Relaxed structures: Cmcm Ta3N5(001) on F-43m InAs(110)

4 cells of Ta3N5(001) on 3 of InAs(110), with [100] along [1-1-2]; the film is strained by +3.0% and −3.8% in the plane and +0.6% along its normal. The learned potential PET-MAD placed the film on the substrate, for up to three pairs of terminations. DFT then relaxed up to 6 Å on each side of the interface, with the rest of the substrate held and the rest of the film rigid, and the same atoms of each slab alone.

The interface (33 As, 33 In, 100 N and 60 Ta atoms), relaxed in r2SCAN+rVV10:
226
Lattice="4.3047 6.0877 0 -8.6093 6.0877 0 0 0 64" pbc="T T F"
As -2.147 1.722 7.641
As -6.452 7.81 7.641
As -2.147 7.81 7.641
In 0.003 0.433 8.373
In -4.302 6.521 8.373
In 0.003 6.521 8.373
In -2.143 3.034 9.952
In -6.447 9.122 9.952
In -2.143 9.122 9.952
As -4.296 4.554 10.074
As 0.009 4.554 10.074
As -4.296 10.642 10.074
In 0.003 0.021 12.226
As -2.148 1.553 12.167
In -4.301 6.109 12.226
In 0.003 6.109 12.226
As -6.453 7.641 12.167
As -2.148 7.641 12.167
In -2.152 3.044 14.344
In 2.152 3.044 14.344
As -4.305 4.566 14.344
As 0 4.566 14.344
In -2.152 9.132 14.344
As -4.305 10.653 14.344
In 0 0 16.496
As -2.152 1.522 16.496
In -4.305 6.088 16.496
In 0 6.088 16.496
As -6.457 7.61 16.496
As -2.152 7.61 16.496
In -2.152 3.044 18.648
In 2.152 3.044 18.648
As -4.305 4.566 18.648
As 0 4.566 18.648
In -2.152 9.132 18.648
As -4.305 10.653 18.648
In 0 0 20.801
As -2.152 1.522 20.801
In -4.305 6.088 20.801
In 0 6.088 20.801
As -6.457 7.61 20.801
As -2.152 7.61 20.801
In -2.152 3.044 22.953
In 2.152 3.044 22.953
As -4.305 4.566 22.953
As 0 4.566 22.953
In -2.152 9.132 22.953
As -4.305 10.653 22.953
In -0.018 0.014 25.11
As -2.159 1.531 25.085
In -4.335 6.098 25.069
As -6.485 7.642 25.127
As -2.144 7.557 25.059
In 0.021 6.043 25.163
As -4.301 4.413 27.121
In -2.259 9.126 27.142
In -2.026 3.06 27.219
In 2.119 3.087 27.295
As -4.341 10.671 27.262
As -0.013 4.685 27.456
In -4.384 6.353 28.781
As 2.27 7.462 29.183
In -0.183 6.654 29.368
In -8.407 5.971 29.526
As -6.498 7.712 29.498
As -2.456 7.934 29.46
N -2.954 11.171 31.257
N 0.321 6.537 31.586
N -1.78 3.615 31.706
Ta -2.31 1.703 31.805
Ta -3.332 9.286 31.84
Ta -5.67 6.273 31.865
N -4.899 8.085 31.897
Ta -0.191 4.685 32.067
N -0.848 0.673 32.282
N -4.21 5.162 32.263
N 1.33 3.656 32.393
N -1.829 8.414 32.437
Ta -2.946 4.33 33.468
N 1.022 8.407 33.533
Ta -6 8.874 33.511
N -4.28 10.006 33.547
N -6.554 6.828 33.554
Ta -0.718 7.395 33.59
Ta -4.048 11.992 33.6
N -1.141 5.375 33.655
N -4.027 5.137 35.025
N 3.481 6.661 35.043
N 1.369 3.61 35.059
N -1.876 8.179 35.053
N -1.817 3.563 35.431
N 0.343 6.618 35.443
N -5.026 8.13 35.4
N -7.198 5.102 35.475
Ta -2.353 1.676 35.672
Ta -0.171 4.678 35.656
Ta -5.556 6.212 35.654
Ta -3.405 9.274 35.661
Ta -0.055 0.05 36.848
Ta 2.097 3.094 36.848
Ta -3.284 4.616 36.848
Ta -1.131 7.66 36.848
N -3.795 2.692 37.008
N -1.643 5.736 37.008
N -7.023 7.258 37.008
N -4.871 10.302 37.008
N 0.557 4.163 37.47
N -4.824 5.684 37.47
N 2.71 7.206 37.47
N -2.671 8.728 37.47
Ta -2.852 2.031 38.828
N -2.403 3.991 38.83
Ta -0.7 5.075 38.828
N -7.784 5.513 38.83
Ta -6.081 6.597 38.828
N -0.251 7.035 38.83
N -5.632 8.557 38.83
Ta -3.928 9.641 38.828
N 0.555 4.16 40.186
N -4.826 5.682 40.186
N 2.707 7.204 40.186
N -2.674 8.726 40.186
N -3.795 2.692 40.649
N -1.643 5.735 40.649
N -7.024 7.257 40.649
N -4.872 10.301 40.649
Ta -0.057 0.048 40.806
Ta 2.095 3.092 40.806
Ta -3.286 4.614 40.806
Ta -1.134 7.657 40.806
Ta -2.316 1.646 42.018
Ta -0.164 4.69 42.018
Ta -5.545 6.212 42.018
Ta -3.392 9.256 42.018
N -1.804 3.564 42.178
N -7.185 5.086 42.178
N 0.348 6.608 42.178
N -5.032 8.13 42.178
N -0.782 0.571 42.636
N 1.37 3.615 42.636
N -4.011 5.137 42.636
N -1.858 8.18 42.636
N -3.206 2.267 43.995
Ta -2.755 4.224 43.995
N -1.054 5.311 43.995
N -6.434 6.833 43.995
Ta -0.603 7.268 43.995
Ta -5.984 8.789 43.995
N -4.282 9.877 43.995
Ta -3.832 11.833 43.995
N -0.777 0.58 45.354
N 1.375 3.624 45.354
N -4.005 5.146 45.354
N -1.853 8.19 45.354
N -1.805 3.562 45.814
N -7.186 5.084 45.814
N 0.348 6.606 45.814
N -5.033 8.128 45.814
Ta -2.319 1.644 45.972
Ta -0.166 4.688 45.972
Ta -5.547 6.21 45.972
Ta -3.395 9.253 45.972
Ta -0.055 0.05 47.181
Ta 2.097 3.094 47.181
Ta -3.284 4.616 47.181
Ta -1.131 7.66 47.181
N -3.795 2.692 47.342
N -1.643 5.736 47.342
N -7.023 7.258 47.342
N -4.871 10.302 47.342
N 0.557 4.163 47.803
N -4.824 5.684 47.803
N 2.71 7.206 47.803
N -2.671 8.728 47.803
Ta -2.852 2.031 49.162
N -2.403 3.991 49.163
Ta -0.7 5.075 49.162
N -7.784 5.513 49.163
Ta -6.081 6.597 49.162
N -0.251 7.035 49.163
N -5.632 8.557 49.163
Ta -3.928 9.641 49.162
N 0.555 4.16 50.519
N -4.826 5.682 50.519
N 2.707 7.204 50.519
N -2.674 8.726 50.519
N -3.795 2.692 50.983
N -1.643 5.735 50.983
N -7.024 7.257 50.983
N -4.872 10.301 50.983
Ta -0.057 0.048 51.14
Ta 2.095 3.092 51.14
Ta -3.286 4.614 51.14
Ta -1.134 7.657 51.14
Ta -2.339 1.657 52.324
Ta -0.187 4.7 52.324
Ta -5.567 6.222 52.324
Ta -3.415 9.266 52.324
N -1.815 3.571 52.558
N -7.196 5.093 52.558
N 0.337 6.615 52.558
N -5.044 8.137 52.558
N -0.808 0.576 52.937
N 1.344 3.62 52.937
N -4.037 5.142 52.937
N -1.885 8.186 52.937
N -3.325 2.354 54.382
N -1.172 5.398 54.382
N -6.553 6.92 54.382
N -4.401 9.964 54.382
Ta -2.932 4.362 54.492
Ta -8.312 5.884 54.492
Ta -0.779 7.406 54.492
Ta -6.16 8.928 54.492
N -0.975 0.696 55.587
N 1.177 3.74 55.587
N -4.203 5.262 55.587
N -2.051 8.305 55.587
Ta -2.441 1.731 56.031
Ta -0.288 4.775 56.031
Ta -5.669 6.297 56.031
Ta -3.517 9.341 56.031
N -1.886 3.623 56.371
N -7.267 5.144 56.371
N 0.266 6.666 56.371
N -5.115 8.188 56.371

The strained slab of Cmcm Ta3N5(001) alone (100 N and 60 Ta atoms), relaxed in r2SCAN+rVV10:
160
Lattice="4.3047 6.0877 0 -8.6093 6.0877 0 0 0 38.4" pbc="T T F"
N -1.848 3.595 6.788
N -7.23 5.117 6.788
N 0.304 6.639 6.788
N -5.077 8.161 6.788
Ta -2.453 1.74 7.144
Ta -0.301 4.784 7.144
Ta -5.682 6.306 7.144
Ta -3.529 9.35 7.144
N -0.965 0.687 7.562
N 1.187 3.73 7.562
N -4.193 5.252 7.562
N -2.041 8.296 7.562
Ta -2.974 4.392 8.716
Ta -8.355 5.914 8.716
Ta -0.822 7.436 8.716
Ta -6.203 8.957 8.716
N -3.342 2.369 8.777
N -1.19 5.413 8.777
N -6.571 6.935 8.777
N -4.419 9.979 8.777
N -0.815 0.587 10.259
N 1.337 3.631 10.259
N -4.044 5.153 10.259
N -1.891 8.197 10.259
N -1.825 3.578 10.633
N -7.206 5.1 10.633
N 0.327 6.622 10.633
N -5.054 8.144 10.633
Ta -2.356 1.669 10.871
Ta -0.203 4.713 10.871
Ta -5.584 6.234 10.871
Ta -3.432 9.278 10.871
Ta -0.069 0.058 12.053
Ta 2.084 3.102 12.053
Ta -3.297 4.624 12.053
Ta -1.145 7.668 12.053
N -3.808 2.7 12.213
N -1.656 5.744 12.213
N -7.036 7.266 12.213
N -4.884 10.31 12.213
N 0.544 4.17 12.675
N -4.837 5.692 12.675
N 2.696 7.214 12.675
N -2.684 8.736 12.675
Ta -2.865 2.039 14.034
N -2.416 3.999 14.035
Ta -0.713 5.083 14.034
N -7.797 5.521 14.035
Ta -6.094 6.604 14.034
N -0.264 7.043 14.035
N -5.645 8.565 14.035
Ta -3.942 9.648 14.034
N 0.542 4.168 15.391
N -4.839 5.69 15.391
N 2.694 7.212 15.391
N -2.687 8.733 15.391
N -3.808 2.699 15.855
N -1.656 5.743 15.855
N -7.037 7.265 15.855
N -4.885 10.309 15.855
Ta -0.07 0.056 16.012
Ta 2.082 3.1 16.012
Ta -3.299 4.622 16.012
Ta -1.147 7.665 16.012
Ta -2.329 1.654 17.224
Ta -0.177 4.698 17.224
Ta -5.558 6.22 17.224
Ta -3.405 9.264 17.224
N -1.817 3.572 17.383
N -7.198 5.094 17.383
N 0.335 6.615 17.383
N -5.045 8.137 17.383
N -0.795 0.579 17.841
N 1.357 3.623 17.841
N -4.024 5.144 17.841
N -1.872 8.188 17.841
Ta -2.768 4.231 19.2
N -1.067 5.319 19.201
N -6.448 6.841 19.201
Ta -0.616 7.275 19.2
N 1.086 8.363 19.201
Ta -5.997 8.797 19.2
N -4.295 9.885 19.201
Ta -3.845 11.841 19.2
N -0.79 0.588 20.559
N 1.362 3.632 20.559
N -4.019 5.154 20.559
N -1.866 8.198 20.559
N -1.818 3.57 21.019
N -7.199 5.092 21.019
N 0.335 6.614 21.019
N -5.046 8.136 21.019
Ta -2.332 1.652 21.178
Ta -0.18 4.695 21.178
Ta -5.56 6.217 21.178
Ta -3.408 9.261 21.178
Ta -0.069 0.058 22.387
Ta 2.084 3.102 22.387
Ta -3.297 4.624 22.387
Ta -1.145 7.668 22.387
N -3.808 2.7 22.547
N -1.656 5.744 22.547
N -7.036 7.266 22.547
N -4.884 10.31 22.547
N 0.544 4.17 23.009
N -4.837 5.692 23.009
N 2.696 7.214 23.009
N -2.684 8.736 23.009
Ta -2.865 2.039 24.368
N -2.416 3.999 24.369
Ta -0.713 5.083 24.368
N -7.797 5.521 24.369
Ta -6.094 6.604 24.368
N -0.264 7.043 24.369
N -5.645 8.565 24.369
Ta -3.942 9.648 24.368
N 0.542 4.168 25.725
N -4.839 5.69 25.725
N 2.694 7.212 25.725
N -2.687 8.733 25.725
N -3.808 2.699 26.188
N -1.656 5.743 26.188
N -7.037 7.265 26.188
N -4.885 10.309 26.188
Ta -0.07 0.056 26.345
Ta 2.082 3.1 26.345
Ta -3.299 4.622 26.345
Ta -1.147 7.665 26.345
Ta -2.352 1.664 27.529
Ta -0.2 4.708 27.529
Ta -5.581 6.23 27.529
Ta -3.428 9.274 27.529
N -1.829 3.579 27.763
N -7.209 5.101 27.763
N 0.324 6.623 27.763
N -5.057 8.145 27.763
N -0.821 0.584 28.143
N 1.331 3.628 28.143
N -4.05 5.15 28.143
N -1.898 8.193 28.143
N -3.338 2.362 29.587
N -1.185 5.406 29.587
N -6.566 6.928 29.587
N -4.414 9.972 29.587
Ta -2.945 4.37 29.697
Ta -8.325 5.891 29.697
Ta -0.792 7.413 29.697
Ta -6.173 8.935 29.697
N -0.988 0.704 30.793
N 1.164 3.747 30.793
N -4.216 5.269 30.793
N -2.064 8.313 30.793
Ta -2.454 1.739 31.237
Ta -0.301 4.783 31.237
Ta -5.682 6.305 31.237
Ta -3.53 9.349 31.237
N -1.899 3.63 31.576
N -7.28 5.152 31.576
N 0.253 6.674 31.576
N -5.128 8.196 31.576
